Relaxed structures from a DFT study of the reaction AsH3(g) → AsH2* + H* (dissociative adsorption; AsH2 goes to the Ga atom and H to the As atom) at two bonded surface atoms (bare Ga and bare As) on clean Al0.5Ga0.5As(110)

They can include metastable forms and reference structures, such as a clean host or a free molecule. Learned potentials proposed many of the starting structures, and made any amorphous part.

A slab (Al14As31Ga16H15), relaxed in r2SCAN+rVV10 with the first 24 atoms held:
76
Lattice="11.9995 0 0 0 11.3132 0 0 0 25" pbc="T T F"
H 0 0.531 6.041
H 4 0.531 6.041
H 8 0.531 6.041
H 2 3.735 6.008
H 6 3.74 6
H 10 3.735 6.008
H 0 6.187 6.041
H 4 6.187 6.041
H 8 6.187 6.041
H 2 9.397 6
H 6 9.397 6
H 10 9.391 6.008
As 0 1.414 7.29
As 4 1.414 7.29
As 8 1.414 7.29
Ga 2 2.828 7.29
Al 6 2.828 7.29
Ga 10 2.828 7.29
As 0 7.071 7.29
As 4 7.071 7.29
As 8 7.071 7.29
Al 2 8.485 7.29
Al 6 8.485 7.29
Ga 10 8.485 7.29
As 2 4.168 9.305
As 6.001 4.168 9.314
As 9.999 4.165 9.306
Al 4 5.58 9.262
Al 8.001 5.582 9.263
Ga 11.998 5.577 9.253
As 1.997 9.829 9.311
As 6.001 9.836 9.31
As 10.002 9.826 9.305
Al 3.995 11.243 9.265
Ga 8.01 11.247 9.258
Ga 11.996 11.247 9.254
As 0.002 1.314 11.291
As 4.001 1.325 11.287
As 8.002 1.317 11.294
Ga 1.996 2.743 11.275
Al 6.003 2.745 11.288
Ga 10.005 2.741 11.276
As 4.003 6.988 11.28
As 8 6.977 11.292
As 11.995 6.973 11.28
Ga 1.993 8.396 11.277
Al 6.005 8.413 11.28
Al 9.998 8.406 11.279
As 2.008 4.184 13.274
As 6.005 4.172 13.272
As 9.998 4.188 13.273
Ga 0.007 5.596 13.348
Ga 4.015 5.6 13.34
As 2 9.827 13.28
As 10.001 9.84 13.282
As 6.004 9.857 13.274
Ga 3.99 11.262 13.349
Al 7.991 5.606 13.366
Al 0.006 11.254 13.358
Al 8.006 11.278 13.378
Ga 2.006 2.34 14.832
Ga 10 2.345 14.83
Al 2.001 7.99 14.84
Ga 6.004 8.02 14.829
Al 10.026 7.997 14.832
Ga 5.981 2.485 15.019
As 3.987 1.138 15.491
As 0.002 1.169 15.495
As 8.004 1.184 15.506
As 0.011 6.801 15.512
As 4.018 6.822 15.498
As 8.006 6.848 15.498
As 5.806 3.825 17.264
H 4.456 4.282 17.733
H 6.615 5.024 17.67
H 6.142 2.923 18.421

A slab (Al14As31Ga16H15), relaxed in r2SCAN+rVV10 with the first 24 atoms held:
76
Lattice="11.9995 0 0 0 11.3132 0 0 0 25" pbc="T T F"
H 0 0.531 6.041
H 4 0.531 6.041
H 8 0.531 6.041
H 2 3.735 6.008
H 6 3.74 6
H 10 3.735 6.008
H 0 6.187 6.041
H 4 6.187 6.041
H 8 6.187 6.041
H 2 9.397 6
H 6 9.397 6
H 10 9.391 6.008
As 0 1.414 7.29
As 4 1.414 7.29
As 8 1.414 7.29
Ga 2 2.828 7.29
Al 6 2.828 7.29
Ga 10 2.828 7.29
As 0 7.071 7.29
As 4 7.071 7.29
As 8 7.071 7.29
Al 2 8.485 7.29
Al 6 8.485 7.29
Ga 10 8.485 7.29
As 2 4.167 9.304
As 6.001 4.173 9.311
As 10 4.166 9.306
Ga 0 5.578 9.254
Al 3.998 5.582 9.264
Al 8.003 5.585 9.265
As 1.997 9.829 9.313
As 6 9.834 9.311
As 10.002 9.825 9.305
Al 3.995 11.242 9.266
Ga 8.01 11.245 9.255
Ga 11.996 11.246 9.254
As 0 1.313 11.291
As 4 1.325 11.288
As 8.002 1.314 11.291
Ga 1.995 2.743 11.274
Al 6.003 2.744 11.277
Ga 10.004 2.741 11.275
As -0.001 6.975 11.281
As 4.002 6.985 11.285
As 8.001 6.978 11.294
Ga 1.997 8.401 11.283
Al 6.003 8.411 11.282
Al 10 8.405 11.279
As 2.003 4.185 13.269
As 6.005 4.181 13.264
As 9.998 4.189 13.27
As 2 9.833 13.288
As 5.998 9.848 13.278
As 10.006 9.834 13.285
Ga 0.004 5.602 13.351
Ga 4.003 5.604 13.354
Al 7.997 5.612 13.372
Al 0.005 11.258 13.362
Ga 3.993 11.266 13.357
Al 8.007 11.259 13.364
Ga 10.006 2.348 14.826
Ga 2.007 2.353 14.835
Al 2 7.989 14.845
Ga 5.989 8.01 14.839
Al 10.013 7.99 14.84
Ga 5.995 2.392 14.896
As 0.006 1.174 15.5
As 3.995 1.16 15.509
As 8.01 1.169 15.494
As 0.005 6.802 15.512
As 4.006 6.811 15.514
As 7.994 6.84 15.51
H 6.223 3.957 16.372
As 6.615 3.952 17.86
H 5.873 2.646 18.098
H 5.375 4.765 18.194
